Relaxed structures from a DFT study of Te on As's site at the As core of the 30° Shockley partial in GaAs (F-43m)

They can include metastable forms and reference structures, such as a clean host or a free molecule. Learned potentials proposed many of the starting structures, and made any amorphous part.

The defect in the dipole's cell (As287Ga288Te, charge +1), relaxed in r2SCAN:
576
Lattice="21.4436 -19.6645 0.9696 20.3312 19.6645 -0.8532 0 0 16.0337" pbc="T T T"
As 12.495 9.413 -0.361
Ga 28.722 10.213 -0.286
As 17.201 6.138 -0.184
As 24.153 6.12 -0.152
Ga 19.523 6.944 -0.151
Ga 26.459 6.93 -0.205
As 19.491 9.396 -0.163
As 26.425 9.383 -0.209
Ga 14.832 10.219 -0.233
Ga 21.807 10.206 -0.157
As 14.855 12.678 -0.205
Ga 24.112 13.473 -0.15
Ga 17.274 3.688 -0.12
Ga 24.223 3.668 -0.098
As 21.803 12.661 -0.121
Ga 17.187 13.489 -0.131
As 24.131 15.931 -0.072
Ga 15.244 0.423 0.035
Ga 22.033 0.4 0.044
As 17.248 15.944 -0.045
Ga 19.577 16.778 -0.018
As 12.992 -0.455 0.101
Ga 26.862 -2.859 0.236
Ga 13.001 -2.922 0.288
As 29.294 -6.935 0.401
As 31.642 -3.586 0.395
Ga 10.732 -6.33 0.461
Ga 31.623 -6.066 0.495
As 10.763 -3.91 0.455
As 8.39 -7.014 0.596
Ga 6.093 -2.91 0.721
Ga 33.998 -2.808 0.862
As 6.122 -0.423 0.853
Ga 3.873 0.449 0.961
As 41.218 -0.423 1.102
Ga 38.928 0.413 1.162
As 4.209 2.889 1.204
As 34.161 -0.366 1.28
Ga 6.562 3.709 1.256
As 6.63 6.159 1.366
Ga 34.488 3.744 1.506
As 34.526 6.187 1.536
Ga 8.979 6.935 1.556
Ga 11.328 10.257 1.618
As 11.451 2.853 1.685
As 32.189 2.993 1.675
As 13.7 6.151 1.722
Ga 29.909 6.989 1.672
As 29.891 9.431 1.695
Te 9.582 -0.594 1.766
Ga 13.777 3.706 1.799
As 27.623 6.131 1.791
Ga 16.031 6.958 1.806
As 16.005 9.41 1.785
As 22.959 9.384 1.843
Ga 18.331 10.217 1.839
Ga 25.268 10.188 1.805
As 25.251 12.641 1.838
As 18.439 2.859 1.909
As 25.384 2.853 1.91
Ga 20.753 3.671 1.92
Ga 27.681 3.674 1.85
As 20.682 6.123 1.862
Ga 22.995 6.932 1.853
As 18.34 12.672 1.876
Ga 20.658 13.488 1.895
As 23.222 -0.421 2.047
As 30.042 -0.41 1.954
Ga 25.523 0.401 2.008
As 20.704 15.944 1.979
Ga 23.016 16.776 1.961
As 16.285 -0.414 2.105
Ga 18.586 0.411 2.065
Ga 11.973 0.491 2.08
As 18.726 -16.788 2.21
Ga 21.035 -15.954 2.177
As 21.045 -3.685 2.189
Ga 16.422 -2.866 2.213
Ga 23.358 -2.871 2.191
As 21.102 -13.501 2.252
Ga 16.496 -12.671 2.313
Ga 23.42 -12.68 2.262
As 16.502 -10.22 2.335
As 23.447 -10.225 2.289
Ga 18.81 -9.406 2.29
Ga 25.771 -9.41 2.332
As 18.79 -6.953 2.273
As 25.766 -6.955 2.305
Ga 14.16 -6.168 2.35
Ga 21.103 -6.138 2.256
As 14.127 -3.709 2.302
As 28.052 -3.679 2.284
Ga 30.373 -2.822 2.321
Ga 28.092 -6.134 2.377
Ga 9.554 -3.212 2.446
Ga 32.169 0.653 2.377
As 30.449 -10.256 2.484
Ga 11.877 -9.451 2.465
As 11.864 -7.004 2.493
As 32.793 -6.933 2.536
Ga 7.221 -6.234 2.619
As 7.218 -3.781 2.681
Ga 35.135 -6.149 2.758
As 35.189 -3.692 2.844
Ga 7.251 0.514 2.834
Ga 37.543 -2.89 2.939
As 2.825 -0.422 2.98
Ga 0.537 0.423 3.038
As 37.787 -0.437 3.148
Ga 35.504 0.365 3.245
As 7.776 2.875 3.266
As 35.615 2.854 3.461
Ga 10.184 3.59 3.627
As 10.16 6.073 3.595
Ga 33.379 6.984 3.561
Ga 31.084 3.844 3.69
As 31.05 6.259 3.68
Ga 12.494 6.936 3.702
As 12.493 9.408 3.65
Ga 28.736 10.213 3.721
As 14.94 2.86 3.848
As 28.842 2.858 3.842
As 17.195 6.13 3.827
Ga 26.467 6.942 3.801
As 19.491 9.394 3.845
As 26.432 9.394 3.799
Ga 14.828 10.222 3.778
As 14.845 12.684 3.807
As 21.921 2.853 3.933
Ga 17.268 3.678 3.896
Ga 24.224 3.668 3.909
As 24.161 6.122 3.855
Ga 19.518 6.94 3.859
Ga 21.808 10.207 3.852
As 21.812 12.664 3.887
Ga 17.178 13.489 3.883
Ga 24.123 13.478 3.862
As 24.165 15.94 3.934
Ga 22.067 0.403 4.04
Ga 28.914 0.378 3.98
As 17.231 15.944 3.976
Ga 19.556 16.776 3.998
As 19.771 -0.417 4.061
As 26.629 -0.424 4.056
Ga 15.096 0.417 4.094
As 22.177 -16.781 4.175
Ga 17.574 -15.964 4.232
Ga 24.501 -15.945 4.188
As 17.581 -3.69 4.215
As 24.532 -3.692 4.219
Ga 19.884 -2.868 4.183
As 12.769 -0.434 4.218
As 17.637 -13.505 4.299
As 24.579 -13.493 4.27
Ga 19.946 -12.682 4.265
Ga 26.908 -12.676 4.333
As 19.964 -10.226 4.292
Ga 22.279 -9.409 4.29
As 15.33 -6.966 4.34
As 22.265 -6.955 4.27
Ga 17.634 -6.143 4.278
Ga 24.586 -6.144 4.294
Ga 12.962 -2.89 4.293
Ga 26.85 -2.867 4.253
As 13.05 -10.244 4.438
As 26.948 -10.218 4.351
Ga 15.35 -9.416 4.351
As 29.298 -6.932 4.408
As 31.659 -3.584 4.399
Ga 29.283 -9.404 4.46
Ga 10.681 -6.176 4.499
Ga 31.629 -6.065 4.501
As 10.665 -3.69 4.538
As 8.384 -7 4.609
Ga 6.148 -2.921 4.742
Ga 34.038 -2.845 4.855
As 6.356 -0.452 4.887
Ga 32.255 0.648 4.861
Ga 4.038 0.426 4.965
As 41.147 -0.424 5.132
Ga 38.859 0.416 5.204
As 4.234 2.88 5.209
As 34.378 -0.433 5.276
Ga 6.575 3.701 5.278
As 6.639 6.155 5.37
Ga 34.509 3.749 5.485
As 34.534 6.19 5.544
As 32.227 2.973 5.639
Ga 8.984 6.937 5.561
Ga 11.328 10.26 5.626
As 11.391 2.791 5.722
As 13.68 6.118 5.735
Ga 29.903 6.999 5.711
As 29.89 9.437 5.717
Ga 13.735 3.658 5.817
Ga 27.672 3.679 5.828
As 27.618 6.135 5.799
Ga 16.014 6.94 5.815
As 15.998 9.397 5.791
Ga 18.326 10.208 5.846
Ga 25.269 10.191 5.815
As 30.243 -0.353 5.948
As 18.446 2.859 5.917
As 25.377 2.853 5.919
Ga 20.758 3.672 5.927
As 20.686 6.124 5.869
Ga 22.998 6.933 5.858
As 22.961 9.385 5.852
As 25.255 12.643 5.852
As 18.34 12.664 5.88
Ga 20.659 13.484 5.899
Ga 18.611 0.411 6.042
Ga 25.486 0.4 6.047
As 20.71 15.941 5.978
Ga 23.021 16.778 5.96
As 16.32 -0.421 6.066
As 23.196 -0.424 6.073
As 18.711 -16.786 6.223
Ga 21.024 -15.952 6.19
As 21.042 -3.687 6.203
Ga 16.421 -2.874 6.209
Ga 23.354 -2.873 6.203
As 21.098 -13.498 6.262
Ga 16.502 -12.668 6.319
Ga 23.415 -12.672 6.273
As 16.504 -10.218 6.348
As 23.448 -10.218 6.298
Ga 18.811 -9.405 6.302
Ga 25.773 -9.403 6.343
As 18.788 -6.952 6.287
As 25.775 -6.946 6.314
Ga 14.166 -6.166 6.345
Ga 21.1 -6.139 6.268
As 14.126 -3.71 6.286
As 28.076 -3.66 6.288
Ga 30.401 -2.785 6.319
Ga 11.624 0.395 6.279
Ga 11.879 -9.459 6.445
As 11.874 -7.017 6.447
Ga 28.104 -6.12 6.384
As 30.45 -10.255 6.49
As 32.789 -6.931 6.546
Ga 7.225 -6.224 6.638
Ga 9.512 -3.008 6.64
As 7.22 -3.78 6.726
Ga 35.129 -6.146 6.778
As 35.173 -3.688 6.88
As 2.846 -0.419 6.937
Ga 37.523 -2.877 6.96
Ga 0.56 0.425 7.002
Ga 7.347 0.453 6.979
As 37.703 -0.418 7.204
As 9.511 -0.611 7.257
Ga 35.407 0.443 7.336
As 7.754 2.868 7.292
As 35.598 2.9 7.482
Ga 10.146 3.616 7.635
As 10.155 6.09 7.606
Ga 33.373 6.985 7.568
Ga 31.086 3.724 7.676
As 31.07 6.177 7.678
Ga 12.491 6.94 7.709
As 12.495 9.411 7.657
Ga 28.723 10.217 7.732
As 28.814 2.882 7.84
As 17.199 6.135 7.834
Ga 26.459 6.932 7.812
As 26.427 9.384 7.809
Ga 14.831 10.218 7.785
As 14.854 12.677 7.812
Ga 29.001 0.438 7.912
As 14.954 2.856 7.852
As 21.918 2.851 7.945
Ga 17.27 3.686 7.899
Ga 24.223 3.668 7.919
As 24.154 6.12 7.865
Ga 19.521 6.942 7.866
As 19.49 9.395 7.854
Ga 21.806 10.205 7.86
As 21.804 12.661 7.896
Ga 17.185 13.488 7.886
Ga 24.112 13.474 7.869
As 24.133 15.93 7.946
As 26.701 -0.411 8.032
As 17.247 15.943 7.973
Ga 19.575 16.778 8.001
As 19.734 -0.416 8.081
Ga 15.221 0.419 8.066
Ga 22.035 0.4 8.061
As 22.184 -16.78 8.176
Ga 17.575 -15.958 8.249
Ga 24.508 -15.947 8.19
As 17.566 -3.687 8.227
As 24.542 -3.684 8.225
Ga 19.872 -2.867 8.193
As 12.975 -0.457 8.152
As 17.636 -13.501 8.311
As 24.582 -13.494 8.271
Ga 19.945 -12.68 8.276
Ga 26.913 -12.684 8.34
As 19.967 -10.225 8.301
Ga 22.282 -9.407 8.3
As 22.272 -6.953 8.278
Ga 17.623 -6.141 8.289
Ga 24.592 -6.138 8.301
Ga 12.989 -2.918 8.303
Ga 26.862 -2.859 8.253
As 13.032 -10.229 8.448
As 26.948 -10.224 8.359
Ga 15.338 -9.415 8.36
As 15.316 -6.962 8.351
As 29.294 -6.935 8.418
As 31.642 -3.585 8.411
Ga 29.282 -9.406 8.467
Ga 10.728 -6.312 8.488
Ga 31.622 -6.066 8.512
As 10.76 -3.9 8.495
As 8.392 -7.012 8.616
Ga 6.092 -2.9 8.746
Ga 33.998 -2.807 8.879
As 6.132 -0.426 8.892
Ga 3.894 0.451 8.993
As 41.212 -0.424 9.124
Ga 38.924 0.413 9.181
As 4.214 2.891 9.224
As 34.161 -0.366 9.297
Ga 6.573 3.697 9.289
As 6.634 6.152 9.388
Ga 34.488 3.743 9.524
As 34.527 6.185 9.554
Ga 8.979 6.938 9.574
Ga 11.328 10.258 9.634
As 11.431 2.815 9.696
As 32.189 2.993 9.692
As 13.692 6.135 9.738
Ga 29.909 6.99 9.689
As 29.892 9.431 9.712
As 9.583 -0.62 9.785
Ga 13.749 3.682 9.813
As 27.623 6.131 9.807
Ga 16.022 6.95 9.822
As 16.002 9.404 9.802
Ga 25.271 10.197 9.821
As 18.439 2.859 9.926
As 25.385 2.853 9.927
Ga 20.753 3.672 9.936
Ga 27.682 3.675 9.867
As 20.683 6.124 9.878
Ga 22.996 6.934 9.87
As 22.962 9.388 9.86
Ga 18.328 10.214 9.856
As 18.339 12.67 9.892
As 25.261 12.65 9.853
Ga 20.657 13.487 9.911
As 30.042 -0.41 9.971
Ga 25.525 0.401 10.025
As 20.705 15.943 9.996
Ga 23.018 16.775 9.978
As 16.288 -0.415 10.121
As 23.224 -0.421 10.063
Ga 11.767 0.403 10.079
Ga 18.587 0.411 10.081
As 18.725 -16.788 10.228
Ga 21.034 -15.954 10.196
As 21.046 -3.686 10.206
Ga 16.416 -2.868 10.23
Ga 23.359 -2.871 10.208
As 21.102 -13.5 10.27
Ga 16.496 -12.671 10.33
Ga 23.42 -12.679 10.281
As 23.447 -10.224 10.307
Ga 18.81 -9.406 10.308
As 18.791 -6.953 10.29
As 25.766 -6.954 10.323
Ga 21.103 -6.138 10.273
As 14.122 -3.707 10.318
As 28.052 -3.679 10.301
Ga 30.373 -2.822 10.338
As 16.502 -10.22 10.352
Ga 25.771 -9.409 10.351
Ga 14.159 -6.163 10.367
Ga 28.092 -6.134 10.394
Ga 9.552 -3.011 10.421
Ga 32.168 0.653 10.395
As 30.448 -10.253 10.5
Ga 11.877 -9.451 10.482
As 11.866 -7.007 10.508
As 32.793 -6.932 10.552
Ga 7.231 -6.205 10.634
As 7.249 -3.758 10.691
Ga 35.134 -6.148 10.775
Ga 7.493 0.422 10.769
As 35.188 -3.692 10.861
Ga 37.543 -2.89 10.956
As 2.823 -0.424 10.996
Ga 0.538 0.424 11.056
As 37.784 -0.437 11.167
Ga 35.502 0.365 11.263
As 7.795 2.833 11.277
As 35.614 2.854 11.479
Ga 10.168 3.6 11.616
As 10.165 6.08 11.609
Ga 33.379 6.983 11.578
Ga 31.084 3.843 11.707
As 31.05 6.258 11.697
Ga 12.496 6.938 11.714
As 12.495 9.41 11.666
Ga 28.736 10.216 11.736
As 17.194 6.129 11.842
Ga 26.466 6.943 11.817
As 26.432 9.395 11.815
Ga 14.829 10.224 11.793
As 14.846 12.685 11.823
As 14.935 2.859 11.858
As 21.922 2.853 11.95
As 28.842 2.858 11.859
Ga 17.263 3.677 11.909
Ga 24.224 3.669 11.925
As 24.161 6.123 11.871
Ga 19.517 6.94 11.875
As 19.491 9.395 11.861
Ga 21.809 10.208 11.868
As 21.815 12.666 11.902
Ga 17.178 13.489 11.899
Ga 24.127 13.483 11.874
As 24.175 15.944 11.949
Ga 28.914 0.378 11.997
As 17.231 15.944 11.993
Ga 19.557 16.776 12.014
As 19.774 -0.417 12.075
As 26.629 -0.423 12.074
Ga 15.079 0.417 12.091
Ga 22.069 0.403 12.057
As 22.179 -16.78 12.192
Ga 17.573 -15.963 12.249
Ga 24.504 -15.946 12.203
As 17.58 -3.691 12.231
As 24.532 -3.691 12.236
Ga 19.884 -2.868 12.2
As 12.758 -0.44 12.186
As 17.637 -13.505 12.317
As 24.58 -13.493 12.287
Ga 19.945 -12.682 12.282
Ga 26.911 -12.678 12.35
As 19.964 -10.226 12.309
Ga 22.279 -9.408 12.307
As 22.265 -6.955 12.287
Ga 17.634 -6.143 12.295
Ga 24.586 -6.143 12.311
Ga 12.949 -2.89 12.311
Ga 26.85 -2.867 12.27
As 26.948 -10.219 12.368
Ga 15.349 -9.415 12.368
As 15.33 -6.965 12.356
As 29.298 -6.932 12.425
As 31.659 -3.584 12.416
As 13.051 -10.245 12.453
Ga 29.283 -9.403 12.477
Ga 10.674 -6.162 12.497
Ga 31.629 -6.065 12.517
As 10.648 -3.681 12.499
As 8.383 -6.998 12.621
Ga 6.159 -2.903 12.738
As 6.4 -0.436 12.833
Ga 34.038 -2.845 12.872
Ga 32.254 0.648 12.878
Ga 4.071 0.425 12.955
As 41.145 -0.424 13.148
Ga 38.857 0.416 13.222
As 4.244 2.878 13.221
As 34.377 -0.433 13.294
Ga 6.59 3.686 13.273
As 6.645 6.144 13.383
Ga 34.509 3.75 13.503
As 34.534 6.191 13.562
Ga 8.985 6.936 13.572
Ga 11.329 10.26 13.641
As 11.398 2.805 13.719
As 32.227 2.973 13.656
As 13.683 6.124 13.749
Ga 29.903 6.999 13.727
As 29.889 9.437 13.731
Ga 13.74 3.665 13.828
Ga 27.672 3.679 13.845
As 27.618 6.135 13.815
Ga 16.018 6.943 13.83
As 16 9.399 13.807
Ga 25.269 10.19 13.831
As 18.445 2.86 13.931
As 25.377 2.853 13.936
Ga 20.757 3.672 13.943
As 20.685 6.124 13.885
Ga 22.998 6.932 13.875
As 22.96 9.385 13.868
Ga 18.328 10.21 13.862
As 25.253 12.642 13.867
As 18.342 12.665 13.896
Ga 20.66 13.485 13.914
As 30.243 -0.353 13.966
As 20.713 15.942 13.994
Ga 23.026 16.779 13.969
As 16.32 -0.42 14.063
As 23.196 -0.423 14.091
Ga 18.611 0.412 14.053
Ga 25.486 0.4 14.064
As 18.711 -16.786 14.239
Ga 21.024 -15.952 14.205
As 21.042 -3.687 14.22
Ga 16.419 -2.872 14.224
Ga 23.354 -2.872 14.22
Ga 11.668 0.411 14.234
As 21.097 -13.498 14.279
Ga 16.502 -12.668 14.336
Ga 23.415 -12.672 14.288
As 23.448 -10.218 14.315
Ga 18.811 -9.405 14.319
As 18.788 -6.952 14.304
As 25.775 -6.945 14.331
Ga 21.1 -6.139 14.285
As 14.123 -3.71 14.299
As 28.076 -3.66 14.305
Ga 30.401 -2.785 14.336
As 16.504 -10.218 14.364
Ga 25.773 -9.402 14.359
As 11.87 -7.014 14.447
Ga 14.165 -6.167 14.362
Ga 28.104 -6.12 14.401
As 30.451 -10.255 14.507
Ga 11.878 -9.457 14.457
As 32.789 -6.931 14.563
Ga 9.518 -3.05 14.609
Ga 7.222 -6.226 14.65
As 7.216 -3.78 14.731
Ga 35.129 -6.146 14.794
As 35.173 -3.688 14.896
As 2.857 -0.417 14.928
Ga 37.523 -2.877 14.976
Ga 0.566 0.425 15.01
Ga 7.327 0.461 14.952
As 9.519 -0.618 15.095
As 37.702 -0.418 15.221
As 7.76 2.866 15.307
Ga 35.407 0.443 15.353
As 35.598 2.9 15.499
Ga 10.155 3.617 15.634
As 10.158 6.09 15.622
Ga 33.372 6.988 15.585
Ga 31.086 3.724 15.693
As 31.07 6.178 15.695
Ga 12.495 6.943 15.723
Ga 29.001 0.438 15.93
As 14.958 2.86 15.866
As 28.814 2.882 15.857
As 26.701 -0.411 16.05
As 21.917 2.851 15.961
As 19.73 -0.416 16.095
As 22.186 -16.781 16.19
Ga 24.51 -15.948 16.197
As 17.566 -3.686 16.242
As 24.542 -3.684 16.242
Ga 19.872 -2.866 16.209
Ga 17.575 -15.958 16.265
As 17.636 -13.501 16.328
As 24.583 -13.495 16.285
Ga 19.945 -12.68 16.293
Ga 26.914 -12.685 16.346
As 19.967 -10.225 16.318
Ga 22.282 -9.407 16.316
As 22.272 -6.953 16.295
Ga 17.623 -6.141 16.306
Ga 24.592 -6.138 16.318
As 26.949 -10.224 16.373
Ga 15.338 -9.416 16.377
As 15.315 -6.962 16.367
As 13.03 -10.226 16.463
Ga 29.282 -9.408 16.483
